Crystal record: FrK2AgAu2Bi2 (C2/m)

This crystal was modelled from FrK2Au3Bi2 (R-3m; itself a constructed crystal) by replacing 33.3% of the Au by Ag in an ordered pattern.

HSE06: hybrid DFT (VASP), gave the structure
r2SCAN: meta-GGA DFT (VASP), relaxed for itself
PET-MAD-S 1.6: machine-learned potential, relaxed for itself

Computing times, on virtual CPUs of a shared Intel Xeon server
Method | k-points | One run
HSE06 (VASP) | 2×2×2 | 10 min on 2 CPUs
r2SCAN (VASP) | 5×5×5 | 3.5 min on 4 CPUs
TPSS (VASP) | 5×5×5 | 4.6 min on 4 CPUs
DD-r2SCANH (VASP) | 3×3×3 | 3.8 min on 16 CPUs
PET-MAD-S 1.6 | n/a | under 1 s on 1 CPU
One run is the wall time to compute the 8-atom cell from scratch, at fixed geometry with those k-points, plus any analysis of its bands, orbitals and charges, which differs between methods. One run of DD-r2SCANH (VASP) leaves out the run for its permittivity. Semilocal runs correct the energies, forces and stresses of HSE06 (VASP) for a coarse k-mesh, and a single run's time leaves them out.

Spin-orbit coupling is left out of the properties listed below, though the crystal holds Bi. The HSE06 k-mesh is coarse, which can put its gap about 0.1 eV off.

Band gap (eV): HSE06 gives 1.28, r2SCAN gives 0.97
Formation energy (eV/atom): HSE06 gives −0.396, r2SCAN gives −0.425, PET-MAD-S 1.6 gives −0.416
Volume per atom (Å³): HSE06 gives 34.94, r2SCAN gives 33.99, PET-MAD-S 1.6 gives 34.52
Bulk modulus (GPa): HSE06 gives 17, r2SCAN gives 19, PET-MAD-S 1.6 gives 20
Harmonic-mean electron mass (m_e): r2SCAN gives 0.227

In HSE06 the gap is indirect; the valence edge is mainly Bi p and Au d. GAM in the program VASP disagrees on the volume per atom, giving 38.15 Å³. PBEsol in the program VASP disagrees on the band gap, giving 0.59 eV.

At 0 K, PBEsol in the program VASP finds no imaginary vibration at the zone centre. Its HSE06 energy of mixing from FrK2Au3Bi2 and FrK2Ag3Bi2 in the R-3m structure is −6 meV/atom.

The crystal is monoclinic, C2/m (No. 12), with a = 11.052 Å, b = 6.599 Å, c = 8.430 Å, β = 114.6°. Its sites are K 4i (0.4157, 0, 0.259); Ag 2c (0, 0, 1/2); Au 4f (1/4, 1/4, 1/2); Bi 4i (0.7410, 0, 0.234); Fr 2a (0, 0, 0).